Relaxed point defects in K8Bi7SbO24 (R3)

Each is one defect in a periodic cell, named by the atoms that it adds and removes. Nearby atoms may have rearranged, and its site needn't be the most stable one. Unless it was free, the lattice is the bulk crystal's, which may come from another functional.

Sb in place of one O atom (Bi14K16O47Sb3, charge +7), loosely relaxed in r2SCAN:
80
Lattice="-5.6564 -9.7973 0 -11.3129 0 0 0 -6.5315 -12.182" pbc="T T T"
K -8.413 -14.906 -11.661
K -5.509 -9.794 -11.664
K -11.696 -9.701 -11.681
K -14.255 -14.613 -11.62
O -7.253 -11.864 -10.871
O -9.147 -10.014 -10.82
O -9.837 -12.609 -10.681
O -11.79 -14.624 -10.46
O -4.22 -12.509 -10.358
O -3.165 -9.731 -10.407
O -3.985 -6.975 -10.385
O -9.643 -6.886 -10.357
O -6.211 -14.649 -10.286
O -6.886 -7.908 -10.338
O -12.579 -7.749 -10.333
Sb -11.121 -13.252 -9.255
Bi -8.549 -11.375 -9.258
Bi -5.654 -6.566 -9.25
Bi -14.378 -11.292 -9.098
Bi -11.349 -6.589 -9.147
Bi -2.85 -8.098 -8.971
Bi -8.489 -7.97 -9.004
Bi -5.608 -13.225 -8.931
O -12.893 -12.679 -8.73
O -10.277 -11.82 -8.189
O -7.42 -12.676 -8.08
O -7.936 -9.791 -8.105
O -4.952 -4.872 -8.076
O -10.245 -7.952 -7.917
O -4.631 -7.836 -7.896
O -7.327 -6.633 -7.933
O -13.716 -9.84 -7.78
O -1.654 -6.849 -7.801
O -10.648 -5.044 -7.83
O -4.518 -11.877 -7.717
K -11.375 -9.889 -6.527
K -2.797 -4.919 -6.456
K -8.354 -4.626 -6.55
K -5.722 -9.753 -6.437
K -8.488 -11.471 -5.661
K -5.685 -6.49 -5.56
K -11.265 -6.584 -5.521
K -14.282 -11.385 -5.422
O -11.961 -11.442 -4.275
O -9.702 -9.606 -4.297
O -12.504 -8.565 -4.286
O -3.417 -6.496 -4.254
O -3.897 -3.598 -4.255
O -15.434 -9.535 -4.164
O -6.356 -11.232 -4.133
O -6.643 -8.476 -4.105
O -12.448 -4.641 -4.119
O -9.035 -6.609 -4.013
O -6.91 -4.566 -4.048
O -9.712 -3.634 -4.024
Bi -8.47 -8.433 -3.124
Bi -14.223 -8.173 -3.09
Bi -5.591 -3.225 -3.132
Bi -11.407 -9.806 -2.976
Bi -11.515 -3.128 -3.038
Sb -5.636 -9.793 -2.894
Bi -8.59 -4.939 -2.897
Bi -2.896 -4.934 -2.91
O -7.252 -9.478 -1.762
O -10.028 -8.695 -1.772
O -4.519 -8.644 -1.756
O -4.684 -4.541 -1.805
O -10.783 -1.619 -1.801
O -12.975 -9.237 -1.723
O -13.836 -6.566 -1.696
O -1.79 -3.552 -1.73
O -5.349 -1.69 -1.74
O -10.157 -4.561 -1.314
O -7.608 -3.791 -1.313
O -8.24 -6.354 -1.247
K -11.476 -6.871 -0.736
K -5.597 -6.661 -0.554
K -3.004 -1.529 -0.546
K -8.512 -1.359 -0.51
Sb -8.666 -4.851 -0.022

Sb in place of one O atom (Bi14K16O47Sb3, charge -1), loosely relaxed in r2SCAN:
80
Lattice="-5.6564 -9.7973 0 -11.3129 0 0 0 -6.5315 -12.182" pbc="T T T"
K -7.784 -15.518 -11.993
K -14.199 -14.809 -11.68
K -11.267 -9.654 -11.671
K -5.718 -9.585 -11.657
Sb -9.186 -12.847 -11.169
O -3.379 -9.764 -10.371
O -12.56 -7.737 -10.38
O -6.938 -7.653 -10.425
O -3.987 -6.822 -10.424
O -12.028 -14.483 -10.286
O -12.199 -11.682 -10.309
O -8.983 -9.634 -10.323
O -9.732 -6.809 -10.35
O -6.307 -14.479 -10.196
O -15.135 -12.86 -10.237
O -6.295 -11.411 -10.012
Bi -5.717 -6.406 -9.267
Bi -13.99 -11.411 -9.203
Sb -11.221 -13.015 -9.1
Bi -8.272 -11.299 -9.089
Bi -2.912 -8.121 -9.08
Bi -11.403 -6.448 -9.132
Bi -8.552 -8.04 -9.041
Bi -5.499 -12.979 -8.891
O -10.078 -11.834 -7.959
O -4.694 -7.809 -7.988
O -5.034 -4.835 -8.013
O -12.775 -12.665 -7.936
O -13.545 -9.745 -7.916
O -10.321 -7.813 -7.897
O -1.787 -6.759 -7.894
O -7.39 -6.69 -7.927
O -15.512 -11.801 -7.75
O -7.958 -9.686 -7.795
O -10.707 -4.936 -7.795
O -7.171 -12.543 -7.679
K -11.293 -9.922 -6.625
K -5.608 -9.893 -6.632
K -2.851 -4.764 -6.548
K -8.416 -4.72 -6.544
K -5.792 -6.602 -5.683
K -14.122 -11.441 -5.574
K -8.475 -11.341 -5.57
K -11.274 -6.623 -5.605
O -9.813 -9.426 -4.359
O -6.204 -11.513 -4.287
O -6.721 -8.712 -4.336
O -8.948 -6.529 -4.313
O -3.58 -6.505 -4.284
O -11.953 -11.333 -4.233
O -15.443 -9.675 -4.228
O -12.603 -8.445 -4.236
O -12.499 -4.742 -4.227
O -6.741 -4.623 -4.203
O -9.495 -3.689 -4.194
O -3.914 -3.513 -4.22
Bi -8.478 -8.27 -3.217
Sb -5.763 -9.982 -3.082
Bi -14.407 -8.216 -3.118
Bi -11.276 -3.393 -3.093
Bi -5.681 -3.188 -3.078
Bi -11.432 -9.688 -2.959
Bi -2.908 -4.929 -2.979
Bi -8.405 -5.012 -2.902
O -7.527 -9.895 -2.163
O -4.863 -8.623 -1.929
O -10.173 -8.37 -1.878
O -7.724 -6.773 -1.882
O -10.807 -1.658 -1.88
O -13.188 -9.389 -1.788
O -5.213 -1.544 -1.776
O -14.067 -6.639 -1.732
O -10.14 -4.683 -1.72
O -4.513 -4.34 -1.719
O -12.891 -3.834 -1.733
O -7.307 -3.626 -1.741
K -11.792 -6.543 -0.695
K -2.956 -2.007 -0.58
K -8.548 -1.656 -0.5
K -5.497 -6.4 -0.387

Sb in place of one O atom (Bi14K16O47Sb3, charge +2, atomic moments summing to 0.9 μB), loosely relaxed in r2SCAN:
80
Lattice="-5.6564 -9.7973 0 -11.3129 0 0 0 -6.5315 -12.182" pbc="T T T"
K -14.028 -14.804 -11.709
K -5.927 -9.8 -11.682
K -11.228 -9.734 -11.712
O -15.388 -12.889 -10.543
O -8.913 -9.59 -10.494
O -9.639 -6.883 -10.452
O -3.677 -9.585 -10.397
O -6.853 -7.645 -10.434
O -6.65 -14.779 -10.289
O -6.816 -11.923 -10.346
O -12.565 -7.956 -10.251
O -10.663 -11.982 -10.17
O -3.837 -6.505 -10.189
O -11.936 -14.377 -10.039
Bi -14.043 -11.387 -9.476
Bi -8.625 -11.315 -9.293
Bi -11.307 -6.618 -9.285
Sb -8.35 -14.583 -9.174
Bi -5.77 -6.435 -9.174
Bi -5.511 -13.051 -9.108
Bi -3.006 -8.199 -9.051
Bi -8.498 -8.098 -9.082
Sb -11.234 -13.082 -8.671
O -10.538 -5.034 -8.158
O -4.336 -11.719 -8.054
O -1.997 -6.356 -8.121
O -7.287 -13.255 -7.965
O -10.347 -7.931 -7.98
O -4.756 -7.821 -7.957
O -7.964 -9.775 -7.926
O -13.616 -9.724 -7.915
O -7.448 -6.697 -7.912
O -12.815 -12.539 -7.816
O -4.912 -4.967 -7.822
O -9.91 -12.124 -7.61
K -11.341 -9.997 -6.613
K -5.621 -9.893 -6.583
K -8.491 -4.681 -6.548
K -2.933 -4.782 -6.023
K -14.162 -11.35 -5.636
K -11.269 -6.572 -5.607
K -5.8 -6.589 -5.576
K -8.45 -11.299 -5.545
O -9.805 -9.364 -4.459
O -8.911 -6.432 -4.452
O -6.723 -8.682 -4.368
O -11.919 -11.345 -4.277
O -12.624 -8.448 -4.326
O -6.713 -4.513 -4.268
O -9.583 -3.594 -4.278
O -6.235 -11.429 -4.238
O -15.451 -9.583 -4.215
O -3.624 -6.408 -4.079
O -12.47 -4.729 -4.076
O -3.783 -3.415 -4.011
Bi -8.49 -8.173 -3.34
Bi -11.421 -9.677 -3.051
Bi -14.339 -8.173 -3.092
Bi -11.295 -3.295 -3.065
Sb -5.75 -9.878 -3.039
Bi -8.419 -4.888 -3.028
Bi -5.638 -3.154 -3.049
Bi -2.851 -4.887 -2.741
O -7.483 -9.627 -2.075
O -10.21 -8.288 -2.026
O -7.83 -6.633 -1.987
O -4.759 -8.578 -1.89
O -10.834 -1.591 -1.857
O -13.127 -9.387 -1.835
O -10.114 -4.556 -1.798
O -7.327 -3.557 -1.814
O -5.185 -1.485 -1.794
O -13.764 -6.639 -1.663
O -4.556 -4.367 -1.626
O -12.855 -3.688 -1.613
K -5.618 -6.502 -0.571
K -8.544 -1.593 -0.61
K -11.387 -6.466 -0.517
K -2.914 -1.757 -0.537
K -8.492 -8.303 -0.08

Sb in place of one O atom (Bi14K16O47Sb3, charge +4, atomic moments summing to 0.8 μB), loosely relaxed in r2SCAN:
80
Lattice="-5.6564 -9.7973 0 -11.3129 0 0 0 -6.5315 -12.182" pbc="T T T"
K -8.148 -14.77 -11.685
K -14.522 -14.699 -11.639
K -5.547 -9.819 -11.567
K -11.265 -9.644 -11.612
O -4.473 -7.024 -11.134
O -11.855 -14.697 -11.041
O -9.671 -12.935 -10.514
O -5.964 -14.596 -10.395
O -15.338 -12.576 -10.444
O -12.239 -11.796 -10.433
O -1.236 -7.664 -10.382
O -6.751 -11.769 -10.313
O -8.909 -9.774 -10.256
O -3.215 -9.736 -10.33
O -9.464 -6.987 -10.076
Sb -11.301 -13.211 -9.4
Bi -14.004 -11.52 -9.266
Bi -5.947 -6.792 -9.316
Bi -8.539 -11.637 -9.235
Bi -11.325 -6.438 -9.147
Bi -5.572 -13.007 -9.013
Bi -2.644 -8.292 -8.925
Bi -8.829 -8.41 -8.638
O -5.193 -5.071 -8.437
O -12.992 -13.143 -8.341
O -4.512 -7.887 -8.159
O -10.286 -12.109 -8.11
O -7.374 -12.846 -7.928
O -4.355 -11.708 -7.897
O -13.346 -9.984 -7.888
O -1.771 -6.689 -7.92
O -10.677 -4.917 -7.853
O -10.638 -7.985 -7.791
O -8.243 -10.146 -7.68
O -7.434 -7.275 -7.661
K -5.744 -9.767 -6.573
K -3.132 -4.833 -6.633
K -11.133 -10.23 -6.531
K -8.424 -4.923 -6.502
K -5.669 -6.56 -5.685
K -14.227 -11.369 -5.592
K -11.424 -6.468 -5.582
K -8.308 -11.567 -5.51
O -12.481 -4.434 -4.291
O -9.524 -3.61 -4.259
O -11.941 -11.499 -4.194
O -6.153 -11.252 -4.204
O -9.546 -9.446 -4.215
O -6.571 -8.473 -4.159
O -12.64 -8.4 -4.186
O -9.143 -6.495 -4.152
O -3.515 -6.358 -4.219
O -6.765 -4.719 -4.158
O -3.936 -3.526 -4.215
O -15.345 -9.559 -4.078
Bi -11.368 -9.736 -3.187
Bi -8.345 -8.126 -3.106
Bi -14.365 -8.021 -3.054
Bi -5.658 -3.33 -3.061
Bi -11.231 -3.163 -3.109
Sb -5.673 -9.787 -2.923
Bi -8.468 -4.885 -2.9
Bi -2.771 -4.798 -2.949
O -7.37 -9.537 -1.878
O -4.68 -8.476 -1.774
O -10.812 -1.516 -1.791
O -7.904 -6.576 -1.744
O -13.743 -6.52 -1.734
O -10.036 -4.257 -1.695
O -4.392 -4.265 -1.666
O -12.782 -3.683 -1.738
O -7.226 -3.586 -1.713
O -10.215 -8.398 -1.589
O -5.244 -1.25 -1.499
O -12.827 -9.296 -1.366
K -11.41 -6.105 -0.654
K -5.612 -6.323 -0.51
K -2.71 -1.798 -0.547
K -8.608 -1.74 -0.484
Sb -11.198 -9.405 -0.266

Sb in place of one O atom (Bi14K16O47Sb3, charge +6, atomic moments summing to 0.8 μB), loosely relaxed in r2SCAN:
80
Lattice="-5.6564 -9.7973 0 -11.3129 0 0 0 -6.5315 -12.182" pbc="T T T"
Sb -11.435 -16.271 -12.167
K -8.277 -14.64 -11.654
K -11.445 -9.716 -11.65
K -14.541 -14.798 -11.614
K -5.707 -9.964 -11.626
O -11.867 -14.8 -10.834
O -6.881 -7.545 -10.849
O -4.299 -6.895 -10.802
O -9.037 -9.889 -10.505
O -5.941 -14.696 -10.369
O -6.803 -11.93 -10.364
O -3.367 -9.844 -10.429
O -1.364 -7.671 -10.383
O -9.733 -12.87 -10.275
O -15.324 -12.743 -10.321
O -12.314 -11.807 -10.312
Bi -5.763 -6.429 -9.272
Bi -14.097 -11.513 -9.192
Bi -8.497 -11.507 -9.208
Bi -8.57 -8.273 -9.156
Bi -2.938 -8.305 -9.117
Bi -5.639 -13.025 -8.965
Sb -11.276 -12.896 -9.049
Bi -11.7 -6.42 -8.996
O -4.762 -7.907 -8.191
O -10.436 -7.831 -8.202
O -5.108 -4.803 -8.188
O -7.431 -6.742 -8.102
O -12.941 -12.867 -8.007
O -7.964 -9.837 -7.958
O -7.405 -12.7 -7.855
O -10.228 -11.702 -7.939
O -13.547 -9.868 -7.938
O -2.074 -6.822 -7.873
O -4.405 -11.781 -7.824
O -10.997 -4.936 -7.712
K -5.667 -9.87 -6.493
K -11.298 -9.765 -6.51
K -8.593 -4.862 -6.539
K -2.95 -4.769 -6.465
K -5.652 -6.567 -5.704
K -14.064 -11.414 -5.565
K -8.506 -11.372 -5.57
K -11.458 -6.577 -5.469
O -9.108 -6.542 -4.253
O -6.851 -4.709 -4.287
O -9.598 -3.58 -4.278
O -6.285 -11.268 -4.17
O -6.57 -8.498 -4.174
O -3.46 -6.481 -4.196
O -12.486 -4.551 -4.247
O -3.893 -3.579 -4.197
O -11.831 -11.452 -4.033
O -15.327 -9.656 -4.033
O -9.671 -9.441 -4.028
O -12.545 -8.582 -4.041
Bi -8.318 -8.118 -3.129
Bi -5.659 -3.474 -3.127
Bi -11.325 -3.19 -3.111
Bi -14.334 -8.133 -3.001
Bi -8.549 -4.894 -2.981
Bi -11.359 -9.804 -2.877
Sb -5.694 -9.826 -2.909
Bi -2.771 -4.911 -2.901
O -7.376 -9.474 -1.852
O -4.677 -8.53 -1.759
O -8.055 -6.574 -1.754
O -10.132 -4.343 -1.752
O -7.232 -3.709 -1.794
O -10.917 -1.559 -1.763
O -13.658 -6.642 -1.708
O -4.468 -4.462 -1.711
O -12.881 -3.686 -1.729
O -12.923 -9.442 -1.346
O -10.366 -8.671 -1.29
O -5.34 -1.427 -1.27
K -8.644 -1.929 -0.671
K -2.75 -1.727 -0.588
K -5.699 -6.442 -0.504
K -11.322 -6.249 -0.491

Sb in place of one K atom (Bi14K15O48Sb3, charge +4), loosely relaxed in r2SCAN:
80
Lattice="-5.6564 -9.7973 0 -11.3129 0 0 0 -6.5315 -12.182" pbc="T T T"
K -11.322 -9.868 -11.789
K -14.032 -14.679 -11.687
K -8.545 -14.82 -11.628
K -5.728 -9.672 -11.6
O -6.149 -14.701 -10.512
O -15.333 -12.712 -10.511
O -6.843 -11.855 -10.546
O -8.92 -9.788 -10.52
O -3.307 -9.676 -10.461
O -12.386 -7.819 -10.48
O -12.411 -11.87 -10.405
O -9.382 -6.929 -10.37
O -9.838 -12.942 -10.335
O -12.087 -14.667 -9.822
O -3.991 -6.762 -9.703
Bi -8.562 -11.557 -9.364
O -6.545 -7.868 -9.427
Bi -14.176 -11.436 -9.316
Bi -11.183 -6.5 -9.314
Bi -5.69 -13.059 -9.208
Bi -8.518 -8.358 -9.054
Bi -2.618 -8.182 -9.121
Sb -11.39 -12.944 -9.032
Bi -5.618 -6.249 -8.449
O -10.321 -11.506 -8.191
O -7.457 -12.817 -8.074
O -4.546 -11.73 -8.046
O -7.947 -10.006 -7.957
O -10.717 -4.907 -8.029
O -13 -12.546 -7.937
O -13.771 -9.813 -7.887
O -10.136 -7.793 -7.913
O -12.784 -6.923 -7.937
O -5.019 -4.416 -7.646
K -5.595 -9.739 -6.779
O -4.476 -7.103 -6.751
O -6.962 -6.635 -6.76
K -11.412 -9.777 -6.612
K -2.671 -4.979 -6.603
K -8.582 -4.66 -6.632
K -8.536 -11.488 -5.793
K -14.187 -11.417 -5.709
K -11.254 -6.563 -5.699
Sb -5.68 -6.655 -5.234
O -11.898 -11.457 -4.367
O -6.219 -11.287 -4.383
O -9.68 -9.507 -4.379
O -9.029 -6.551 -4.38
O -9.563 -3.673 -4.358
O -15.372 -9.567 -4.349
O -12.493 -8.521 -4.341
O -6.479 -8.216 -4.317
O -6.506 -5.084 -4.327
O -12.511 -4.661 -4.323
O -3.875 -3.624 -4.345
O -3.977 -6.533 -4.142
Bi -14.219 -8.256 -3.174
Bi -8.525 -8.217 -3.204
Bi -5.602 -3.292 -3.217
Bi -11.333 -3.247 -3.243
Sb -5.586 -9.867 -3.117
Bi -11.356 -9.83 -3.028
Bi -8.587 -5.014 -3.017
Bi -2.836 -4.848 -2.973
O -7.305 -9.591 -2.211
O -7.359 -3.615 -2.116
O -13.584 -6.607 -2.021
O -10.722 -1.622 -2.018
O -13.074 -9.467 -1.858
O -10.127 -8.566 -1.862
O -4.586 -8.627 -1.937
O -7.978 -6.663 -1.861
O -10.288 -4.577 -1.906
O -1.651 -3.507 -1.898
O -5.157 -1.704 -1.872
O -4.541 -4.481 -1.812
K -5.639 -6.577 -0.595
K -8.549 -1.692 -0.615
K -2.825 -1.596 -0.609
K -11.321 -6.591 -0.517

Sb in place of one K atom (Bi14K15O48Sb3, charge +2), loosely relaxed in r2SCAN:
80
Lattice="-5.6564 -9.7973 0 -11.3129 0 0 0 -6.5315 -12.182" pbc="T T T"
K -11.314 -9.761 -11.651
K -14.185 -14.732 -11.602
K -8.424 -14.68 -11.601
K -5.658 -9.835 -11.579
O -6.866 -11.939 -10.551
O -6.028 -14.7 -10.543
O -15.289 -12.616 -10.519
O -9.022 -9.812 -10.376
O -3.359 -9.698 -10.355
O -12.498 -7.836 -10.36
O -9.537 -6.981 -10.371
O -9.771 -12.901 -10.279
O -12.288 -11.763 -10.27
O -6.784 -7.859 -10.302
O -3.941 -6.803 -10.299
O -11.994 -14.554 -10.216
Bi -8.536 -11.523 -9.258
Bi -5.622 -13.066 -9.214
Bi -14.095 -11.394 -9.237
Bi -11.261 -6.552 -9.249
Bi -5.681 -6.468 -9.149
Sb -11.346 -13.054 -9.02
Bi -8.454 -8.231 -9.015
Bi -2.829 -8.117 -9.01
O -7.361 -12.795 -8.02
O -4.501 -11.732 -8.007
O -10.671 -4.913 -8.025
O -12.987 -12.707 -7.939
O -10.217 -11.805 -7.948
O -7.903 -9.946 -7.919
O -13.594 -9.813 -7.87
O -10.206 -7.848 -7.897
O -1.616 -6.777 -7.915
O -5.16 -4.813 -7.884
O -4.532 -7.722 -7.824
O -7.319 -6.887 -7.828
K -11.297 -9.839 -6.571
K -5.64 -9.788 -6.606
K -8.462 -4.854 -6.622
K -2.867 -4.905 -6.624
K -8.456 -11.517 -5.687
K -14.184 -11.412 -5.675
K -11.291 -6.474 -5.675
K -5.666 -6.501 -5.619
O -3.346 -6.489 -4.277
O -6.891 -4.569 -4.261
O -11.976 -11.355 -4.189
O -6.268 -11.272 -4.16
O -9.611 -9.601 -4.208
O -12.341 -8.465 -4.207
O -6.655 -8.54 -4.201
O -12.471 -4.536 -4.232
O -9.606 -3.561 -4.215
O -9.104 -6.533 -4.072
O -3.94 -3.575 -4.081
O -15.332 -9.572 -4.026
Bi -8.435 -8.267 -3.11
Bi -14.1 -8.147 -3.117
Bi -11.332 -3.185 -3.062
Bi -5.75 -3.247 -3.098
Sb -5.685 -9.786 -2.955
Bi -11.297 -9.797 -2.9
Bi -8.528 -4.86 -2.931
Bi -2.787 -4.921 -2.939
O -4.775 -8.17 -1.929
O -7.486 -6.581 -1.861
O -4.791 -4.979 -1.895
O -7.283 -9.495 -1.821
O -13.071 -9.417 -1.759
O -10.06 -8.481 -1.752
O -13.622 -6.585 -1.751
O -10.239 -4.541 -1.755
O -1.712 -3.546 -1.755
O -5.111 -1.731 -1.753
O -10.734 -1.501 -1.821
O -7.334 -3.612 -1.738
Sb -5.662 -6.572 -0.939
K -8.464 -1.654 -0.386
K -2.842 -1.55 -0.369
K -11.355 -6.568 -0.347

Sb in place of one K atom (Bi14K15O48Sb3, charge +3, atomic moments summing to 0.8 μB), loosely relaxed in r2SCAN:
80
Lattice="-5.6564 -9.7973 0 -11.3129 0 0 0 -6.5315 -12.182" pbc="T T T"
K -11.32 -9.862 -11.799
K -8.538 -14.811 -11.653
K -14.037 -14.681 -11.7
K -5.727 -9.678 -11.624
O -6.155 -14.701 -10.505
O -15.332 -12.718 -10.503
O -6.84 -11.85 -10.535
O -8.928 -9.785 -10.508
O -3.319 -9.677 -10.451
O -12.392 -7.83 -10.466
O -12.41 -11.862 -10.406
O -9.39 -6.927 -10.369
O -9.835 -12.936 -10.34
O -12.093 -14.659 -9.84
O -3.985 -6.749 -9.742
O -6.542 -7.879 -9.471
Bi -8.564 -11.553 -9.357
Bi -14.178 -11.432 -9.315
Bi -11.186 -6.507 -9.309
Bi -5.69 -13.062 -9.203
Bi -2.635 -8.171 -9.109
Sb -11.391 -12.947 -9.041
Bi -8.508 -8.35 -9.046
Bi -5.616 -6.259 -8.477
O -10.33 -11.506 -8.193
O -7.463 -12.829 -8.073
O -4.549 -11.729 -8.043
O -10.708 -4.908 -8.029
O -13.003 -12.553 -7.943
O -7.946 -10.012 -7.95
O -13.762 -9.816 -7.886
O -10.139 -7.8 -7.909
O -12.786 -6.914 -7.93
O -5.016 -4.42 -7.668
K -5.598 -9.748 -6.758
O -4.479 -7.125 -6.791
O -6.964 -6.649 -6.797
K -11.408 -9.779 -6.599
K -2.688 -4.984 -6.582
K -8.574 -4.668 -6.616
K -8.537 -11.49 -5.777
K -14.18 -11.412 -5.7
K -11.253 -6.563 -5.686
Sb -5.68 -6.661 -5.249
O -11.901 -11.451 -4.363
O -6.23 -11.273 -4.377
O -9.684 -9.512 -4.379
O -9.029 -6.549 -4.377
O -9.558 -3.658 -4.36
O -15.374 -9.574 -4.34
O -12.491 -8.517 -4.34
O -6.482 -8.23 -4.33
O -6.514 -5.086 -4.328
O -12.505 -4.656 -4.324
O -3.875 -3.622 -4.336
O -3.958 -6.532 -4.164
Bi -14.219 -8.249 -3.171
Bi -8.523 -8.221 -3.207
Bi -5.605 -3.293 -3.207
Bi -11.327 -3.242 -3.248
Sb -5.591 -9.861 -3.109
Bi -11.357 -9.829 -3.028
Bi -8.569 -5.005 -3.017
Bi -2.832 -4.855 -2.966
O -7.299 -9.586 -2.186
O -7.346 -3.619 -2.075
O -13.588 -6.614 -1.99
O -10.722 -1.615 -2.013
O -13.08 -9.473 -1.858
O -10.13 -8.564 -1.861
O -4.594 -8.619 -1.932
O -7.985 -6.67 -1.855
O -10.279 -4.566 -1.907
O -1.641 -3.51 -1.896
O -5.151 -1.698 -1.868
O -4.533 -4.475 -1.799
K -5.643 -6.568 -0.604
K -8.55 -1.695 -0.62
K -2.823 -1.603 -0.616
K -11.312 -6.58 -0.536

Sb in place of one K atom (Bi14K15O48Sb3, charge +1, atomic moments summing to 0.8 μB), loosely relaxed in r2SCAN:
80
Lattice="-5.6564 -9.7973 0 -11.3129 0 0 0 -6.5315 -12.182" pbc="T T T"
K -11.321 -9.758 -11.671
K -14.197 -14.726 -11.635
K -8.423 -14.667 -11.637
K -5.647 -9.851 -11.623
O -6.055 -14.698 -10.506
O -15.287 -12.627 -10.49
O -6.865 -11.909 -10.508
O -9.045 -9.806 -10.357
O -9.536 -6.966 -10.36
O -9.768 -12.898 -10.275
O -12.289 -11.759 -10.267
O -3.363 -9.699 -10.349
O -6.779 -7.875 -10.301
O -12.491 -7.843 -10.347
O -3.932 -6.794 -10.299
O -11.999 -14.555 -10.224
Bi -5.628 -13.06 -9.191
Bi -8.542 -11.516 -9.241
Bi -14.097 -11.397 -9.228
Bi -11.265 -6.547 -9.233
Bi -5.681 -6.47 -9.159
Sb -11.348 -13.055 -9.028
Bi -8.456 -8.225 -9.016
Bi -2.829 -8.118 -9.012
O -7.37 -12.792 -7.997
O -4.502 -11.724 -7.99
O -10.675 -4.91 -8.002
O -12.99 -12.724 -7.943
O -10.231 -11.801 -7.946
O -7.912 -9.934 -7.906
O -13.585 -9.814 -7.869
O -10.207 -7.844 -7.889
O -1.626 -6.779 -7.906
O -5.146 -4.815 -7.9
O -4.542 -7.735 -7.835
O -7.321 -6.871 -7.839
K -5.645 -9.789 -6.583
K -8.473 -4.858 -6.594
K -2.865 -4.901 -6.595
K -11.293 -9.833 -6.542
K -8.461 -11.517 -5.655
K -14.174 -11.418 -5.648
K -11.3 -6.476 -5.638
K -5.66 -6.493 -5.597
O -3.327 -6.499 -4.295
O -6.903 -4.555 -4.287
O -11.966 -11.348 -4.199
O -6.275 -11.264 -4.166
O -9.607 -9.606 -4.21
O -12.33 -8.474 -4.209
O -6.639 -8.544 -4.219
O -12.469 -4.53 -4.237
O -9.617 -3.557 -4.222
O -9.092 -6.535 -4.098
O -3.942 -3.594 -4.114
O -15.339 -9.583 -4.046
Bi -8.428 -8.267 -3.124
Bi -14.094 -8.16 -3.128
Bi -11.337 -3.178 -3.057
Bi -5.746 -3.25 -3.119
Sb -5.681 -9.787 -2.965
Bi -11.289 -9.802 -2.881
Bi -8.532 -4.859 -2.936
Bi -2.787 -4.922 -2.942
O -4.783 -8.173 -1.947
O -7.465 -6.591 -1.88
O -4.808 -5.002 -1.928
O -7.273 -9.498 -1.827
O -13.075 -9.421 -1.75
O -13.631 -6.596 -1.751
O -5.101 -1.752 -1.75
O -10.724 -1.481 -1.817
O -10.04 -8.475 -1.745
O -10.242 -4.527 -1.747
O -7.326 -3.61 -1.747
O -1.713 -3.545 -1.749
Sb -5.653 -6.583 -0.969
K -11.358 -6.562 -0.376
K -8.465 -1.664 -0.401
K -2.835 -1.545 -0.388
